Relaxed structures from a DFT study of the aqueous equilibrium [Ga(H2O)6]³⁺ + C2F3O2⁻ ⇌ [Ga(C2F3O2)(H2O)5]²⁺ + H2O; ligand, in any protonation state: trifluoroacetate

They can include metastable forms and fragments. Learned potentials proposed many of the starting structures.

A dissolved species (2 C, 3 F, 1 Ga, 10 H and 7 O atoms, charge +2, singlet), relaxed in B3LYP-D4 in a continuum of water:
23
pbc="F F F"
Ga 0.775 -0.111 0.136
O -1.04 0.423 -0.347
C -2.148 -0.1 0.01
C -3.372 0.621 -0.629
F -3.328 1.943 -0.394
F -4.528 0.153 -0.151
F -3.37 0.442 -1.963
O -2.342 -1.061 0.748
O 1.489 1.313 -1.092
O 0.77 -1.414 -1.396
O 2.647 -0.624 0.637
O 0.785 1.224 1.639
O 0.173 -1.573 1.356
H 0.186 1.986 1.539
H 1.951 1.009 -1.894
H 0.424 -1.46 2.29
H 2.813 -1.567 0.82
H 0.245 -1.156 -2.175
H 2.049 2.001 -0.69
H -0.825 -1.594 1.32
H 3.36 -0.32 0.048
H 1.637 -1.713 -1.724
H 1.65 1.577 1.915

A dissolved species (2 C, 3 F, 1 Ga, 10 H and 7 O atoms, charge +2, singlet), relaxed in B3LYP-D4 in a continuum of water:
23
pbc="F F F"
Ga -0.018 0.243 0.743
O -0.565 -0.288 -1.057
C 0.143 -0.389 -2.112
C -0.676 -0.914 -3.33
F -1.516 0.045 -3.766
F -1.416 -1.983 -2.996
F 0.117 -1.259 -4.348
O 1.329 -0.111 -2.272
O 0.684 -1.616 1.112
O 1.771 0.865 0.129
O -0.743 2.093 0.458
O 0.403 0.739 2.648
O -1.835 -0.315 1.352
H 0.311 -2.078 1.884
H 1.652 -1.706 1.174
H 2.537 0.575 0.655
H 1.901 0.554 -0.812
H -0.091 2.816 0.45
H -1.472 2.375 1.04
H 0.587 1.68 2.822
H 1.109 0.228 3.084
H -1.94 -0.531 2.296
H -2.271 -1.023 0.845

A dissolved species (2 C, 3 F, 1 Ga, 10 H and 7 O atoms, charge +2, singlet), relaxed in B3LYP-D4 in a continuum of water:
23
pbc="F F F"
Ga 0.249 -0.732 -0.042
O 0.147 1.217 -0.027
C -0.802 1.964 0.381
C -0.469 3.477 0.215
F -1.496 4.253 0.57
F -0.154 3.76 -1.061
F 0.587 3.808 0.98
O -1.88 1.641 0.872
O 0.535 -2.726 -0.122
O -1.479 -0.957 0.916
O 2.026 -0.519 -0.939
O -0.667 -0.82 -1.835
O 1.196 -0.712 1.732
H -0.078 -3.232 -0.685
H 0.587 -3.195 0.73
H -2.119 -1.573 0.516
H -1.91 -0.058 0.987
H 2.154 0.278 -1.483
H 2.356 -1.275 -1.457
H -0.157 -1.201 -2.572
H -1.548 -1.235 -1.857
H 0.781 -1.214 2.456
H 2.14 -0.95 1.726

A dissolved species with 12 outer waters (2 C, 3 F, 1 Ga, 34 H and 19 O atoms, charge +2, singlet), relaxed in B3LYP-D4 in a continuum of water:
59
pbc="F F F"
Ga -0.449 0.045 -0.333
O -2.393 0.563 -0.166
C -3.246 0.279 0.722
C -4.603 1.016 0.508
F -4.416 2.349 0.491
F -5.484 0.738 1.474
F -5.154 0.666 -0.669
O -3.134 -0.472 1.697
O -0.504 1.002 -2.078
O -0.962 -1.656 -1.276
O 1.501 -0.335 -0.527
O 0.033 1.741 0.576
O -0.549 -1.007 1.363
H -0.649 2.151 1.208
H -0.391 0.406 -2.87
H 0.096 -0.781 2.095
H 1.867 -1.006 0.114
H -0.786 -1.601 -2.253
H 0.139 1.763 -2.136
H -1.47 -0.943 1.719
H 1.806 -0.633 -1.433
H -0.426 -2.428 -0.932
H 0.877 1.723 1.106
O -2.593 1.05 4.054
H -1.911 0.618 4.59
H -2.85 0.382 3.39
O 1.344 -0.535 3.137
H 1.188 -0.608 4.091
H 1.674 0.382 2.964
O -1.147 -1.523 -6.281
H -0.82 -2.36 -6.647
H -0.894 -0.855 -6.938
O 2.332 -1.264 -2.887
H 2.462 -2.244 -2.767
H 3.156 -0.917 -3.26
O 0.807 3.997 3.554
H 1.042 4.899 3.279
H 0.833 4.017 4.524
O 2.073 1.922 2.295
H 1.743 2.71 2.793
H 2.989 2.115 2.042
O -0.221 -0.999 -3.763
H 0.752 -1.137 -3.705
H -0.515 -1.189 -4.687
O 1.063 3.123 -1.796
H 0.91 3.012 -0.839
H 2.015 2.985 -1.915
O 0.605 -3.62 -0.354
H 1.19 -3.209 0.326
H 0.184 -4.381 0.075
O 2.352 -2.183 1.217
H 2.135 -1.72 2.06
H 3.294 -2.405 1.254
O 2.347 -3.92 -2.47
H 3.169 -4.316 -2.144
H 1.731 -3.928 -1.699
O -1.491 2.905 2.323
H -0.773 3.355 2.819
H -1.875 2.257 2.962
